Relaxed structures from a DFT study of Cu(cyclo[CH2CH2CHCHCH2CHCHCH])(hfac) adsorbed on Al-terminated θ-CuAl2(001)

They can include metastable forms and reference structures, such as a clean host or a free molecule. Learned potentials proposed many of the starting structures, and made any amorphous part.

A slab (Al80C13Cu31F6H12O2), relaxed in rev-vdW-DF2 with the first 60 atoms held:
144
Lattice="13.5152 0 0 0 13.5152 0 0 0 25" pbc="T T F"
Al 2.275 0.068 6
Al 5.474 0.428 6
Al 13.447 2.275 6
Al 3.131 2.635 6
Al 7.681 2.771 6
Al 10.88 3.131 6
Al 5.338 4.978 6
Al 8.537 5.338 6
Al 13.087 5.474 6
Al 2.771 5.834 6
Al 10.744 7.681 6
Al 0.428 8.041 6
Al 4.978 8.177 6
Al 8.177 8.537 6
Al 2.635 10.384 6
Al 5.834 10.744 6
Al 10.384 10.88 6
Al 0.068 11.24 6
Al 8.041 13.087 6
Al 11.24 13.447 6
Cu 0 0 7.218
Cu 9.461 1.352 7.218
Cu 5.406 2.703 7.218
Cu 1.352 4.055 7.218
Cu 10.812 5.406 7.218
Cu 6.758 6.758 7.218
Cu 2.703 8.109 7.218
Cu 12.164 9.461 7.218
Cu 8.109 10.812 7.218
Cu 4.055 12.164 7.218
Al 3.987 0.924 8.435
Al 7.186 1.284 8.435
Al 11.736 1.419 8.435
Al 1.419 1.779 8.435
Al 9.393 3.627 8.435
Al 12.591 3.987 8.435
Al 3.627 4.122 8.435
Al 6.826 4.482 8.435
Al 1.284 6.33 8.435
Al 4.482 6.69 8.435
Al 9.033 6.826 8.435
Al 12.232 7.186 8.435
Al 6.69 9.033 8.435
Al 9.889 9.393 8.435
Al 0.924 9.529 8.435
Al 4.122 9.889 8.435
Al 12.096 11.736 8.435
Al 1.779 12.096 8.435
Al 6.33 12.232 8.435
Al 9.529 12.591 8.435
Cu 0 0 9.653
Cu 9.461 1.352 9.653
Cu 5.406 2.703 9.653
Cu 1.352 4.055 9.653
Cu 10.812 5.406 9.653
Cu 6.758 6.758 9.653
Cu 2.703 8.109 9.653
Cu 12.164 9.461 9.653
Cu 8.109 10.812 9.653
Cu 4.055 12.164 9.653
Al 2.282 0.103 10.8
Al 5.494 0.422 10.782
Al 3.125 2.627 10.811
Al 7.698 2.807 10.785
Al 5.279 5.009 10.784
Al 8.529 5.336 10.786
Al 13.101 5.479 10.762
Al 10.745 7.67 10.838
Al 0.435 8.006 10.809
Al 4.976 8.189 10.82
Al 8.207 8.526 10.806
Al 2.616 10.39 10.8
Al 5.835 10.725 10.804
Al 10.398 10.906 10.818
Al 0.086 11.234 10.802
Al 8.023 13.099 10.799
Al 11.243 13.455 10.788
Al 13.44 2.278 10.941
Al 10.947 3.107 10.874
Al 2.728 5.85 10.88
Cu 13.507 0.014 12.139
Cu 9.462 1.376 12.112
Cu 5.436 2.717 12.083
Cu 10.817 5.388 12.117
Cu 6.734 6.783 12.113
Cu 2.715 8.116 12.133
Cu 12.159 9.434 12.14
Cu 8.125 10.816 12.126
Cu 4.066 12.168 12.097
Cu 1.348 4.056 12.163
Al 4.026 0.935 13.033
Al 9.302 3.664 13.047
Al 6.847 4.503 13.047
Al 12.45 7.084 12.993
Al 7.176 1.261 13.068
Al 3.71 4.157 13.059
Al 4.489 6.672 13.149
Al 9.013 6.796 13.112
Al 6.647 9.07 13.066
Al 9.855 9.283 13.074
Al 0.944 9.601 13.066
Al 4.161 9.915 13.069
Al 12.068 11.715 13.078
Al 1.792 12.067 13.067
Al 6.35 12.286 13.073
Al 9.549 12.579 13.064
Al 1.5 1.667 13.199
Al 12.643 4.176 13.213
Al 11.568 1.022 13.334
Al 1.526 6.415 13.517
Cu 1.74 3.969 14.588
O 12.465 3.341 14.76
O 1.382 1.784 15
C 11.889 2.092 15.119
F 9.776 3.273 15.295
H 4.562 4.084 15.549
H 4.845 8.152 15.55
C 1.659 6.79 15.585
H 0.769 7.441 15.64
H 6.048 6.221 15.674
C 4.265 7.266 15.842
C 0.591 1.157 15.89
C 10.646 2.385 15.943
H 2.665 8.626 15.932
C 12.765 1.238 15.97
H 0.193 5.261 16.02
C 4.99 6.129 15.959
C 1.27 5.471 16.098
F 9.918 1.277 16.212
C 2.831 7.569 16.201
F 2.119 12.866 16.165
C 4.628 4.761 16.433
H 12.271 0.618 16.72
C 2.009 4.465 16.698
C 1.388 0.296 16.838
H 5.506 4.387 16.989
F 10.906 2.992 17.125
H 1.413 3.623 17.067
C 3.39 4.55 17.316
H 2.74 7.537 17.304
F 2.295 1.038 17.537
F 0.626 13.151 17.738
H 3.549 3.597 17.841
H 3.385 5.325 18.103

A slab (Al80C13Cu31F6H12O2), relaxed in rev-vdW-DF2 with the first 60 atoms held:
144
Lattice="13.5152 0 0 0 13.5152 0 0 0 25" pbc="T T F"
Al 2.275 0.068 6
Al 5.474 0.428 6
Al 13.447 2.275 6
Al 3.131 2.635 6
Al 7.681 2.771 6
Al 10.88 3.131 6
Al 5.338 4.978 6
Al 8.537 5.338 6
Al 13.087 5.474 6
Al 2.771 5.834 6
Al 10.744 7.681 6
Al 0.428 8.041 6
Al 4.978 8.177 6
Al 8.177 8.537 6
Al 2.635 10.384 6
Al 5.834 10.744 6
Al 10.384 10.88 6
Al 0.068 11.24 6
Al 8.041 13.087 6
Al 11.24 13.447 6
Cu 0 0 7.218
Cu 9.461 1.352 7.218
Cu 5.406 2.703 7.218
Cu 1.352 4.055 7.218
Cu 10.812 5.406 7.218
Cu 6.758 6.758 7.218
Cu 2.703 8.109 7.218
Cu 12.164 9.461 7.218
Cu 8.109 10.812 7.218
Cu 4.055 12.164 7.218
Al 3.987 0.924 8.435
Al 7.186 1.284 8.435
Al 11.736 1.419 8.435
Al 1.419 1.779 8.435
Al 9.393 3.627 8.435
Al 12.591 3.987 8.435
Al 3.627 4.122 8.435
Al 6.826 4.482 8.435
Al 1.284 6.33 8.435
Al 4.482 6.69 8.435
Al 9.033 6.826 8.435
Al 12.232 7.186 8.435
Al 6.69 9.033 8.435
Al 9.889 9.393 8.435
Al 0.924 9.529 8.435
Al 4.122 9.889 8.435
Al 12.096 11.736 8.435
Al 1.779 12.096 8.435
Al 6.33 12.232 8.435
Al 9.529 12.591 8.435
Cu 0 0 9.653
Cu 9.461 1.352 9.653
Cu 5.406 2.703 9.653
Cu 1.352 4.055 9.653
Cu 10.812 5.406 9.653
Cu 6.758 6.758 9.653
Cu 2.703 8.109 9.653
Cu 12.164 9.461 9.653
Cu 8.109 10.812 9.653
Cu 4.055 12.164 9.653
Al 2.279 0.111 10.77
Al 5.547 0.432 10.783
Al 13.421 2.261 10.789
Al 3.131 2.64 10.815
Al 10.893 3.095 10.788
Al 5.316 4.98 10.806
Al 8.527 5.295 10.777
Al 2.773 5.825 10.822
Al 10.739 7.684 10.813
Al 0.416 8.006 10.791
Al 4.992 8.211 10.809
Al 8.216 8.546 10.797
Al 2.614 10.386 10.806
Al 5.857 10.737 10.815
Al 0.066 11.236 10.777
Al 8.096 13.08 10.85
Al 11.223 13.448 10.845
Al 7.663 2.731 10.883
Al 13.09 5.456 10.861
Al 10.419 10.944 10.862
Cu 1.307 4.046 12.148
Cu 10.858 5.385 12.123
Cu 6.766 6.805 12.105
Cu 2.739 8.105 12.125
Cu 12.167 9.485 12.132
Cu 8.194 10.88 12.131
Cu 4.069 12.17 12.096
Cu 13.502 13.483 12.097
Cu 9.383 1.358 12.16
Cu 5.443 2.69 12.172
Al 3.889 0.955 13.007
Al 6.908 4.543 13.025
Al 1.846 12.078 13.047
Al 6.343 12.441 12.962
Al 1.405 1.764 13.085
Al 12.478 3.646 13.051
Al 9.399 3.675 13.053
Al 3.613 4.16 13.088
Al 1.225 6.361 13.084
Al 4.492 6.627 13.074
Al 9.052 6.817 13.089
Al 12.254 7.188 13.105
Al 6.73 9.093 13.086
Al 9.886 9.305 13.072
Al 0.991 9.497 13.073
Al 4.232 9.88 13.081
Al 11.613 1.11 13.282
Al 12.721 11.518 13.395
Al 9.198 12.802 13.542
Al 7.233 1.617 13.635
O 10.87 13.249 14.405
O 8.673 11.96 15.111
C 11.676 12.21 15.052
Cu 6.899 13.121 15.208
H 4.386 1.741 15.391
H 7.871 3.198 15.431
F 13.256 0.41 15.644
C 7.393 2.232 15.68
C 10.849 11.174 15.723
C 9.498 11.144 15.782
H 4.476 12.955 15.922
H 9.447 1.594 16
H 5.705 3.517 16.024
F 7.665 9.647 16.109
C 12.524 12.879 16.129
C 4.927 1.558 16.339
H 11.405 10.419 16.282
C 5.228 0.082 16.401
C 8.434 1.454 16.402
C 6.091 2.563 16.427
C 8.792 10.151 16.682
F 13.397 11.996 16.677
F 9.575 9.109 17.034
H 4.185 1.79 17.128
F 11.784 13.397 17.15
C 6.141 12.977 17.224
H 6.094 11.886 17.309
C 8.353 0.63 17.47
H 6.337 2.772 17.482
H 9.283 0.174 17.82
F 8.386 10.755 17.84
C 7.085 0.178 18.167
H 6.562 1.024 18.64
H 7.355 13.002 18.977

A slab (Al80C13Cu31F6H12O2), relaxed in rev-vdW-DF2 with the first 60 atoms held:
144
Lattice="13.5152 0 0 0 13.5152 0 0 0 25" pbc="T T F"
Al 2.275 0.068 6
Al 5.474 0.428 6
Al 13.447 2.275 6
Al 3.131 2.635 6
Al 7.681 2.771 6
Al 10.88 3.131 6
Al 5.338 4.978 6
Al 8.537 5.338 6
Al 13.087 5.474 6
Al 2.771 5.834 6
Al 10.744 7.681 6
Al 0.428 8.041 6
Al 4.978 8.177 6
Al 8.177 8.537 6
Al 2.635 10.384 6
Al 5.834 10.744 6
Al 10.384 10.88 6
Al 0.068 11.24 6
Al 8.041 13.087 6
Al 11.24 13.447 6
Cu 0 0 7.218
Cu 9.461 1.352 7.218
Cu 5.406 2.703 7.218
Cu 1.352 4.055 7.218
Cu 10.812 5.406 7.218
Cu 6.758 6.758 7.218
Cu 2.703 8.109 7.218
Cu 12.164 9.461 7.218
Cu 8.109 10.812 7.218
Cu 4.055 12.164 7.218
Al 3.987 0.924 8.435
Al 7.186 1.284 8.435
Al 11.736 1.419 8.435
Al 1.419 1.779 8.435
Al 9.393 3.627 8.435
Al 12.591 3.987 8.435
Al 3.627 4.122 8.435
Al 6.826 4.482 8.435
Al 1.284 6.33 8.435
Al 4.482 6.69 8.435
Al 9.033 6.826 8.435
Al 12.232 7.186 8.435
Al 6.69 9.033 8.435
Al 9.889 9.393 8.435
Al 0.924 9.529 8.435
Al 4.122 9.889 8.435
Al 12.096 11.736 8.435
Al 1.779 12.096 8.435
Al 6.33 12.232 8.435
Al 9.529 12.591 8.435
Cu 0 0 9.653
Cu 9.461 1.352 9.653
Cu 5.406 2.703 9.653
Cu 1.352 4.055 9.653
Cu 10.812 5.406 9.653
Cu 6.758 6.758 9.653
Cu 2.703 8.109 9.653
Cu 12.164 9.461 9.653
Cu 8.109 10.812 9.653
Cu 4.055 12.164 9.653
Al 2.296 0.09 10.809
Al 5.513 0.41 10.785
Al 13.428 2.276 10.816
Al 3.135 2.636 10.84
Al 7.683 2.786 10.824
Al 10.887 3.127 10.821
Al 5.322 5.006 10.804
Al 13.092 5.484 10.825
Al 2.796 5.832 10.79
Al 10.738 7.698 10.793
Al 0.426 8.018 10.812
Al 8.221 8.542 10.762
Al 2.614 10.379 10.797
Al 5.832 10.726 10.835
Al 0.083 11.22 10.795
Al 8.043 13.088 10.828
Al 11.199 13.391 10.768
Al 8.537 5.344 10.854
Al 4.982 8.143 10.889
Al 10.34 10.856 10.9
Cu 9.451 1.341 12.132
Cu 5.399 2.716 12.119
Cu 1.352 4.038 12.124
Cu 10.804 5.426 12.146
Cu 6.772 6.761 12.125
Cu 2.735 8.07 12.15
Cu 8.093 10.868 12.078
Cu 4.077 12.161 12.119
Cu 0.015 13.511 12.116
Cu 12.081 9.46 12.176
Al 11.983 11.802 12.941
Al 7.121 1.163 13.027
Al 3.678 4.33 13.014
Al 9.147 7.12 13.016
Al 6.746 9.047 13.031
Al 4.164 9.871 13.02
Al 4 0.914 13.096
Al 11.728 1.408 13.079
Al 1.503 1.745 13.079
Al 9.335 3.642 13.095
Al 12.566 3.906 13.077
Al 6.853 4.479 13.086
Al 1.289 6.313 13.101
Al 12.309 7.172 13.089
Al 0.902 9.547 13.058
Al 1.774 12.026 13.066
Al 6.3 12.144 13.295
Al 9.402 12.668 13.331
Al 4.611 6.826 13.495
Al 9.756 9.666 13.544
H 7.04 7.452 15.097
Cu 5.502 9.721 15.095
O 9.39 10.447 15.118
O 6.327 11.698 15.078
H 2.759 9.286 15.282
C 9.473 11.836 15.337
F 11.872 11.536 15.516
C 4.955 7.003 15.559
H 5.092 5.933 15.814
C 6.224 7.747 15.776
H 2.822 7.04 15.932
C 3.516 9.046 16.039
C 7.035 12.427 15.979
C 10.766 12.124 16.095
C 8.378 12.493 16.101
F 11.039 13.458 16.173
C 3.721 7.57 16.295
F 6.427 1.189 16.438
H 3.607 11.094 16.48
C 6.584 8.664 16.745
H 7.595 9.083 16.659
F 4.877 13.188 16.662
C 3.998 10.107 16.756
H 8.717 13.231 16.835
C 6.209 13.401 16.804
H 3.765 7.376 17.378
F 10.754 11.656 17.371
C 5.858 8.915 18.049
C 4.851 10.076 17.993
H 5.399 11.026 18.062
F 6.49 13.343 18.136
H 5.366 7.99 18.38
H 6.611 9.151 18.816
H 4.193 10.053 18.883

A slab (Al80C13Cu31F6H12O2), relaxed in rev-vdW-DF2 with the first 60 atoms held:
144
Lattice="13.5152 0 0 0 13.5152 0 0 0 25" pbc="T T F"
Al 2.275 0.068 6
Al 5.474 0.428 6
Al 13.447 2.275 6
Al 3.131 2.635 6
Al 7.681 2.771 6
Al 10.88 3.131 6
Al 5.338 4.978 6
Al 8.537 5.338 6
Al 13.087 5.474 6
Al 2.771 5.834 6
Al 10.744 7.681 6
Al 0.428 8.041 6
Al 4.978 8.177 6
Al 8.177 8.537 6
Al 2.635 10.384 6
Al 5.834 10.744 6
Al 10.384 10.88 6
Al 0.068 11.24 6
Al 8.041 13.087 6
Al 11.24 13.447 6
Cu 0 0 7.218
Cu 9.461 1.352 7.218
Cu 5.406 2.703 7.218
Cu 1.352 4.055 7.218
Cu 10.812 5.406 7.218
Cu 6.758 6.758 7.218
Cu 2.703 8.109 7.218
Cu 12.164 9.461 7.218
Cu 8.109 10.812 7.218
Cu 4.055 12.164 7.218
Al 3.987 0.924 8.435
Al 7.186 1.284 8.435
Al 11.736 1.419 8.435
Al 1.419 1.779 8.435
Al 9.393 3.627 8.435
Al 12.591 3.987 8.435
Al 3.627 4.122 8.435
Al 6.826 4.482 8.435
Al 1.284 6.33 8.435
Al 4.482 6.69 8.435
Al 9.033 6.826 8.435
Al 12.232 7.186 8.435
Al 6.69 9.033 8.435
Al 9.889 9.393 8.435
Al 0.924 9.529 8.435
Al 4.122 9.889 8.435
Al 12.096 11.736 8.435
Al 1.779 12.096 8.435
Al 6.33 12.232 8.435
Al 9.529 12.591 8.435
Cu 0 0 9.653
Cu 9.461 1.352 9.653
Cu 5.406 2.703 9.653
Cu 1.352 4.055 9.653
Cu 10.812 5.406 9.653
Cu 6.758 6.758 9.653
Cu 2.703 8.109 9.653
Cu 12.164 9.461 9.653
Cu 8.109 10.812 9.653
Cu 4.055 12.164 9.653
Al 2.282 0.088 10.801
Al 5.503 0.41 10.808
Al 13.434 2.285 10.817
Al 3.119 2.635 10.825
Al 7.691 2.786 10.813
Al 10.9 3.133 10.816
Al 5.31 4.992 10.802
Al 8.546 5.322 10.802
Al 13.078 5.491 10.784
Al 0.401 8.008 10.755
Al 4.976 8.204 10.79
Al 8.224 8.549 10.79
Al 5.818 10.715 10.816
Al 10.38 10.87 10.819
Al 0.085 11.235 10.841
Al 8.047 13.08 10.835
Al 11.232 13.4 10.796
Al 2.762 5.851 10.866
Al 10.776 7.71 10.876
Al 2.662 10.366 10.892
Cu 9.468 1.35 12.13
Cu 5.405 2.705 12.123
Cu 6.773 6.755 12.099
Cu 2.72 8.106 12.137
Cu 12.137 9.5 12.075
Cu 8.114 10.797 12.135
Cu 4.058 12.127 12.132
Cu 13.494 13.496 12.132
Cu 1.351 4.088 12.152
Cu 10.852 5.48 12.175
Al 9.057 7.002 12.935
Al 0.947 6.428 13.002
Al 6.547 9.056 13.018
Al 0.897 9.479 13.015
Al 1.76 12.054 13.043
Al 9.688 12.541 13.028
Al 3.933 0.934 13.056
Al 7.173 1.23 13.08
Al 11.75 1.454 13.083
Al 1.444 1.775 13.088
Al 9.377 3.659 13.082
Al 12.576 3.953 13.1
Al 3.675 4.235 13.075
Al 6.876 4.471 13.071
Al 4.523 6.738 13.125
Al 6.338 12.263 13.081
Al 9.924 9.589 13.347
Al 12.209 11.67 13.325
Al 12.048 7.466 13.547
Al 4.011 9.934 13.473
O 11.635 8.216 15.128
Cu 1.15 10.75 15.108
O 12.598 11.382 15.101
H 3.376 12.346 15.148
H 1.713 8.023 15.22
C 10.507 9.04 15.351
F 9.215 6.993 15.521
C 3.884 10.266 15.547
H 4.956 10.44 15.766
C 3.105 11.504 15.804
H 3.954 8.134 15.914
C 1.919 8.746 16.018
C 11.619 11.274 16.037
C 9.463 8.218 16.103
F 11.229 0.102 16.178
F 8.259 8.856 16.179
C 10.709 10.284 16.154
C 3.382 9.006 16.282
H 13.377 8.761 16.434
C 0.837 9.167 16.738
H 1.755 12.817 16.739
C 2.181 11.808 16.786
H 9.956 10.46 16.925
C 11.541 12.502 16.913
F 9.827 7.925 17.38
H 3.577 9.057 17.365
F 12.739 12.783 17.508
F 10.62 12.411 17.897
C 0.845 9.977 18.003
H 13.376 10.457 18.106
C 1.946 11.051 18.077
H 2.893 10.607 18.414
H 1.66 11.782 18.848
H 0.929 9.29 18.867

A slab (Al80C13Cu31F6H12O2), relaxed in rev-vdW-DF2 with the first 60 atoms held:
144
Lattice="13.5152 0 0 0 13.5152 0 0 0 25" pbc="T T F"
Al 2.275 0.068 6
Al 5.474 0.428 6
Al 13.447 2.275 6
Al 3.131 2.635 6
Al 7.681 2.771 6
Al 10.88 3.131 6
Al 5.338 4.978 6
Al 8.537 5.338 6
Al 13.087 5.474 6
Al 2.771 5.834 6
Al 10.744 7.681 6
Al 0.428 8.041 6
Al 4.978 8.177 6
Al 8.177 8.537 6
Al 2.635 10.384 6
Al 5.834 10.744 6
Al 10.384 10.88 6
Al 0.068 11.24 6
Al 8.041 13.087 6
Al 11.24 13.447 6
Cu 0 0 7.218
Cu 9.461 1.352 7.218
Cu 5.406 2.703 7.218
Cu 1.352 4.055 7.218
Cu 10.812 5.406 7.218
Cu 6.758 6.758 7.218
Cu 2.703 8.109 7.218
Cu 12.164 9.461 7.218
Cu 8.109 10.812 7.218
Cu 4.055 12.164 7.218
Al 3.987 0.924 8.435
Al 7.186 1.284 8.435
Al 11.736 1.419 8.435
Al 1.419 1.779 8.435
Al 9.393 3.627 8.435
Al 12.591 3.987 8.435
Al 3.627 4.122 8.435
Al 6.826 4.482 8.435
Al 1.284 6.33 8.435
Al 4.482 6.69 8.435
Al 9.033 6.826 8.435
Al 12.232 7.186 8.435
Al 6.69 9.033 8.435
Al 9.889 9.393 8.435
Al 0.924 9.529 8.435
Al 4.122 9.889 8.435
Al 12.096 11.736 8.435
Al 1.779 12.096 8.435
Al 6.33 12.232 8.435
Al 9.529 12.591 8.435
Cu 0 0 9.653
Cu 9.461 1.352 9.653
Cu 5.406 2.703 9.653
Cu 1.352 4.055 9.653
Cu 10.812 5.406 9.653
Cu 6.758 6.758 9.653
Cu 2.703 8.109 9.653
Cu 12.164 9.461 9.653
Cu 8.109 10.812 9.653
Cu 4.055 12.164 9.653
Al 2.305 0.089 10.785
Al 5.484 0.428 10.832
Al 3.153 2.623 10.815
Al 7.682 2.773 10.777
Al 10.918 3.121 10.791
Al 5.288 5.003 10.777
Al 8.537 5.315 10.806
Al 13.11 5.478 10.82
Al 2.779 5.835 10.779
Al 10.749 7.696 10.835
Al 0.44 8.025 10.832
Al 8.222 8.537 10.76
Al 2.605 10.395 10.786
Al 10.385 10.918 10.804
Al 0.075 11.246 10.818
Al 11.239 13.444 10.817
Al 13.464 2.267 10.858
Al 4.97 8.159 10.89
Al 5.845 10.748 10.856
Al 7.979 13.127 10.858
Cu 0.033 0.024 12.139
Cu 9.437 1.364 12.129
Cu 5.418 2.712 12.102
Cu 1.361 3.989 12.13
Cu 10.833 5.445 12.13
Cu 6.724 6.757 12.115
Cu 2.719 8.084 12.148
Cu 12.163 9.462 12.142
Cu 8.056 10.921 12.138
Cu 4.081 12.138 12.095
Al 3.659 4.307 12.994
Al 6.862 4.537 13.028
Al 6.78 9.007 13.045
Al 0.96 9.651 13.043
Al 11.743 1.444 13.1
Al 1.75 1.668 13.058
Al 9.438 3.695 13.076
Al 12.575 3.932 13.087
Al 1.353 6.255 13.125
Al 9.054 6.935 13.056
Al 12.389 7.156 13.076
Al 9.849 9.436 13.081
Al 4.119 9.873 13.053
Al 12.063 11.763 13.098
Al 1.821 12.137 13.114
Al 9.591 12.617 13.093
Al 4.279 0.81 13.273
Al 7.399 1.92 13.387
Al 4.532 6.833 13.49
Al 6.126 11.911 13.565
O 5.655 0.072 14.389
C 6.7 0.875 15.035
Cu 5.438 9.426 15.064
O 6.848 11.38 15.182
H 2.298 8.168 15.29
H 6.992 7.079 15.393
H 5.114 5.668 15.549
F 4.992 2.456 15.645
C 4.867 6.748 15.584
C 7.737 0.036 15.691
H 2.939 10.375 15.827
C 7.715 12.2 15.787
C 6.116 7.444 15.949
C 6.033 1.711 16.122
F 9.239 10.38 16.091
H 8.521 0.581 16.218
H 2.923 6.105 16.203
C 2.817 8.228 16.264
C 3.507 9.569 16.31
C 3.616 6.928 16.455
F 6.92 2.573 16.682
C 8.708 11.487 16.681
C 6.418 8.396 16.892
H 2.003 8.261 17.016
H 7.461 8.713 16.95
F 5.513 0.957 17.131
C 4.577 9.959 17.066
H 4.834 11.023 17.081
F 9.736 12.271 17.07
H 3.867 6.774 17.517
F 8.089 11.045 17.819
C 5.455 9.035 17.876
H 4.868 8.291 18.43
H 6.025 9.619 18.609
